Relaxed structures: P-3m1 Ho2O2Se(0001) on P63/mmc MoSe2(0001)

7 cells of Ho2O2Se(0001) on 9 of MoSe2(0001), with [41-50] along [11-20]; the film is strained by −1.0% and −1.0% in the plane and +0.8% along its normal. The learned potential PET-MAD placed the film on the substrate, for up to three pairs of terminations. DFT then relaxed up to 6 Å on each side of the interface, with the rest of the substrate held and the rest of the film rigid, and the same atoms of each slab alone.

The interface (42 Ho, 36 Mo, 42 O and 93 Se atoms), relaxed in r2SCAN+rVV10:
213
Lattice="9.9299 0 0 -4.9649 8.5995 0 0 0 60.48" pbc="T T F"
Se 1.66 0.955 7.812
Se 4.97 0.955 7.812
Se 8.28 0.955 7.812
Se 0.005 3.822 7.812
Se 3.315 3.822 7.812
Se 6.625 3.822 7.812
Se -1.65 6.688 7.812
Se 1.66 6.688 7.812
Se 4.97 6.688 7.812
Mo 0.003 1.91 9.466
Mo 3.313 1.91 9.466
Mo 6.623 1.91 9.466
Mo -1.652 4.777 9.466
Mo 1.658 4.777 9.466
Mo 4.968 4.777 9.466
Mo -3.307 7.643 9.466
Mo 0.003 7.643 9.466
Mo 3.313 7.643 9.466
Se 1.657 0.954 11.115
Se 4.967 0.954 11.115
Se 8.277 0.954 11.115
Se 0.002 3.82 11.115
Se 3.312 3.82 11.115
Se 6.622 3.82 11.115
Se -1.653 6.687 11.115
Se 1.657 6.687 11.115
Se 4.967 6.687 11.115
Se 0 1.911 14.4
Se 3.31 1.911 14.4
Se 6.62 1.911 14.4
Se -1.655 4.777 14.4
Se 1.655 4.777 14.4
Se 4.965 4.777 14.4
Se -3.31 7.644 14.4
Se 0 7.644 14.4
Se 3.31 7.644 14.4
Mo 1.655 0.956 16.059
Mo 4.965 0.956 16.059
Mo 8.275 0.956 16.059
Mo 0 3.822 16.059
Mo 3.31 3.822 16.059
Mo 6.62 3.822 16.059
Mo -1.655 6.689 16.059
Mo 1.655 6.689 16.059
Mo 4.965 6.689 16.059
Se 0 1.911 17.718
Se 3.31 1.911 17.718
Se 6.62 1.911 17.718
Se -1.655 4.777 17.718
Se 1.655 4.777 17.718
Se 4.965 4.777 17.718
Se -3.31 7.644 17.718
Se 0 7.644 17.718
Se 3.31 7.644 17.718
Se 1.655 0.956 20.963
Se 4.965 0.956 20.963
Se 8.275 0.956 20.963
Se 0 3.822 20.963
Se 3.31 3.822 20.963
Se 6.62 3.822 20.963
Se -1.655 6.689 20.963
Se 1.655 6.689 20.963
Se 4.965 6.689 20.963
Mo 0 1.911 22.622
Mo 3.31 1.911 22.622
Mo 6.62 1.911 22.622
Mo -1.655 4.777 22.622
Mo 1.655 4.777 22.622
Mo 4.965 4.777 22.622
Mo -3.31 7.644 22.622
Mo 0 7.644 22.622
Mo 3.31 7.644 22.622
Se 1.655 0.956 24.281
Se 4.965 0.956 24.281
Se 8.275 0.956 24.281
Se 0 3.822 24.281
Se 3.31 3.822 24.281
Se 6.62 3.822 24.281
Se -1.655 6.689 24.281
Se 1.655 6.689 24.281
Se 4.965 6.689 24.281
Se -0.007 1.921 27.523
Se 3.299 1.909 27.515
Se 6.62 1.916 27.529
Se -1.671 4.786 27.525
Se 1.638 4.786 27.505
Se 4.96 4.768 27.514
Se -3.312 7.648 27.516
Se -0.007 7.66 27.512
Se 3.318 7.655 27.509
Mo 1.645 0.959 29.176
Mo 4.96 0.965 29.178
Mo 8.278 0.959 29.182
Mo -0.014 3.837 29.176
Mo 3.29 3.823 29.161
Mo 6.611 3.822 29.188
Mo -1.657 6.7 29.176
Mo 1.655 6.703 29.155
Mo 4.965 6.681 29.164
Se 0.003 1.926 30.839
Se 3.29 1.914 30.831
Se 6.619 1.905 30.845
Se -1.669 4.8 30.841
Se 1.643 4.802 30.806
Se 4.936 4.766 30.823
Se -3.316 7.644 30.832
Se 3.324 7.636 30.815
Se 0.007 7.658 30.825
O 1.241 0.678 33.81
O 4.781 1.916 33.808
O -1.594 3.133 33.797
O 1.958 4.359 33.834
O 5.502 5.614 33.818
O -0.89 6.821 33.816
O 2.64 8.053 33.825
Ho 3.365 0.274 34.378
Ho 6.908 1.506 34.356
Ho 0.528 2.72 34.371
Ho 4.082 3.96 34.386
Ho -2.301 5.186 34.36
Ho 1.234 6.415 34.401
Ho 4.786 7.647 34.386
Se 9.038 1.095 36.349
Se 6.208 3.549 36.347
Se 2.659 2.319 36.352
Se -0.183 4.773 36.351
Se 3.369 6.007 36.356
Se -3.016 7.234 36.351
Se 0.528 8.466 36.352
Ho 1.239 0.682 38.32
Ho 4.785 1.911 38.321
Ho -1.598 3.139 38.322
Ho 1.948 4.367 38.322
Ho 5.496 5.596 38.321
Ho -0.889 6.825 38.321
Ho 2.658 8.054 38.322
O 3.367 0.273 38.893
O 6.913 1.501 38.893
O 0.53 2.73 38.893
O 4.076 3.958 38.893
O -2.307 5.187 38.893
O 1.239 6.415 38.893
O 4.786 7.644 38.893
O 1.238 0.682 40.589
O 4.785 1.911 40.589
O -1.599 3.139 40.589
O 1.948 4.368 40.589
O 5.494 5.596 40.589
O -0.889 6.825 40.589
O 2.657 8.053 40.589
Ho 3.366 0.273 41.162
Ho 6.913 1.501 41.162
Ho 0.529 2.73 41.162
Ho 4.076 3.958 41.162
Ho -2.308 5.187 41.162
Ho 1.239 6.415 41.162
Ho 4.785 7.644 41.162
Se 9.041 1.092 43.141
Se 2.658 2.32 43.141
Se 6.204 3.549 43.141
Se -0.179 4.777 43.141
Se 3.367 6.006 43.141
Se -3.016 7.234 43.141
Se 0.53 8.463 43.141
Ho 1.239 0.682 45.122
Ho 4.786 1.911 45.122
Ho -1.598 3.139 45.122
Ho 1.948 4.368 45.122
Ho 5.495 5.596 45.122
Ho -0.889 6.825 45.122
Ho 2.658 8.053 45.122
O 3.367 0.273 45.694
O 6.913 1.501 45.694
O 0.53 2.73 45.694
O 4.076 3.958 45.694
O -2.307 5.187 45.694
O 1.239 6.415 45.694
O 4.786 7.644 45.694
O 1.238 0.682 47.39
O 4.785 1.911 47.39
O -1.599 3.139 47.39
O 1.948 4.368 47.39
O 5.494 5.596 47.39
O -0.889 6.825 47.39
O 2.657 8.053 47.39
Ho 3.366 0.269 47.982
Ho 6.912 1.498 47.982
Ho 0.529 2.726 47.982
Ho 4.075 3.955 47.982
Ho -2.308 5.183 47.982
Ho 1.238 6.412 47.982
Ho 4.785 7.64 47.982
Se 9.04 1.092 49.99
Se 2.657 2.321 49.99
Se 6.203 3.549 49.99
Se -0.18 4.778 49.99
Se 3.366 6.006 49.99
Se -3.017 7.235 49.99
Se 0.529 8.463 49.99
Ho 1.24 0.681 51.999
Ho 4.787 1.909 51.999
Ho -1.597 3.138 51.999
Ho 1.949 4.366 51.999
Ho 5.496 5.595 51.999
Ho -0.888 6.823 51.999
Ho 2.659 8.052 51.999
O 3.368 0.273 52.59
O 6.915 1.501 52.59
O 0.531 2.73 52.59
O 4.077 3.958 52.59
O -2.306 5.187 52.59
O 1.24 6.415 52.59
O 4.787 7.644 52.59

The strained slab of P-3m1 Ho2O2Se(0001) alone (42 Ho, 42 O and 21 Se atoms), relaxed in r2SCAN+rVV10:
105
Lattice="9.9299 0 0 -4.9649 8.5995 0 0 0 32" pbc="T T F"
O 1.238 0.684 6.652
O 4.785 1.912 6.652
O -1.599 3.141 6.652
O 1.948 4.369 6.652
O 5.494 5.598 6.652
O -0.889 6.826 6.652
O 2.657 8.055 6.652
Ho 3.366 0.274 7.237
Ho 6.912 1.503 7.237
Ho 0.529 2.731 7.237
Ho 4.075 3.96 7.237
Ho -2.308 5.188 7.237
Ho 1.238 6.417 7.237
Ho 4.785 7.645 7.237
Se 9.041 1.093 9.207
Se 2.657 2.322 9.207
Se 6.204 3.55 9.207
Se -0.18 4.779 9.207
Se 3.366 6.007 9.207
Se -3.017 7.236 9.207
Se 0.529 8.464 9.207
Ho 1.239 0.684 11.182
Ho 4.785 1.912 11.182
Ho -1.598 3.141 11.182
Ho 1.948 4.369 11.182
Ho 5.494 5.598 11.182
Ho -0.889 6.826 11.182
Ho 2.657 8.055 11.182
O 3.367 0.274 11.752
O 6.913 1.503 11.752
O 0.53 2.731 11.752
O 4.076 3.96 11.752
O -2.308 5.188 11.752
O 1.239 6.417 11.752
O 4.785 7.645 11.752
O 1.238 0.684 13.448
O 4.784 1.912 13.448
O -1.599 3.141 13.448
O 1.947 4.369 13.448
O 5.494 5.598 13.448
O -0.89 6.826 13.448
O 2.656 8.055 13.448
Ho 3.366 0.275 14.02
Ho 6.912 1.503 14.02
Ho 0.529 2.732 14.02
Ho 4.075 3.96 14.02
Ho -2.308 5.189 14.02
Ho 1.238 6.417 14.02
Ho 4.785 7.645 14.02
Se 9.041 1.093 16
Se 2.658 2.322 16
Se 6.204 3.55 16
Se -0.18 4.779 16
Se 3.367 6.008 16
Se -3.017 7.236 16
Se 0.53 8.464 16
Ho 1.239 0.684 17.98
Ho 4.785 1.912 17.98
Ho -1.598 3.141 17.98
Ho 1.948 4.369 17.98
Ho 5.494 5.598 17.98
Ho -0.889 6.826 17.98
Ho 2.657 8.055 17.98
O 3.367 0.274 18.552
O 6.913 1.503 18.552
O 0.53 2.731 18.552
O 4.076 3.96 18.552
O -2.308 5.188 18.552
O 1.239 6.417 18.552
O 4.785 7.645 18.552
O 1.238 0.684 20.249
O 4.784 1.912 20.249
O -1.599 3.141 20.249
O 1.947 4.369 20.249
O 5.494 5.598 20.249
O -0.89 6.826 20.249
O 2.656 8.055 20.249
Ho 3.366 0.271 20.84
Ho 6.912 1.499 20.84
Ho 0.529 2.728 20.84
Ho 4.075 3.956 20.84
Ho -2.308 5.185 20.84
Ho 1.238 6.413 20.84
Ho 4.784 7.642 20.84
Se 9.04 1.094 22.849
Se 2.656 2.322 22.849
Se 6.203 3.551 22.849
Se -0.181 4.779 22.849
Se 3.366 6.008 22.849
Se -3.018 7.236 22.849
Se 0.529 8.465 22.849
Ho 1.24 0.682 24.858
Ho 4.786 1.911 24.858
Ho -1.597 3.139 24.858
Ho 1.949 4.368 24.858
Ho 5.495 5.596 24.858
Ho -0.888 6.825 24.858
Ho 2.658 8.053 24.858
O 3.368 0.274 25.449
O 6.914 1.503 25.449
O 0.531 2.731 25.449
O 4.077 3.96 25.449
O -2.306 5.188 25.449
O 1.24 6.417 25.449
O 4.786 7.645 25.449
